Relaxed crystal structures

AuInS2 (I-42d), relaxed in r2SCAN:
{"group": "I-42d", "cell": {"a": 5.803, "c": 11.484}, "sites": [["Au", "4a", 0, 0, 0], ["In", "4b", 0, 0, 0.5], ["S", "8d", 0.2532, 0.25, 0.125]]}
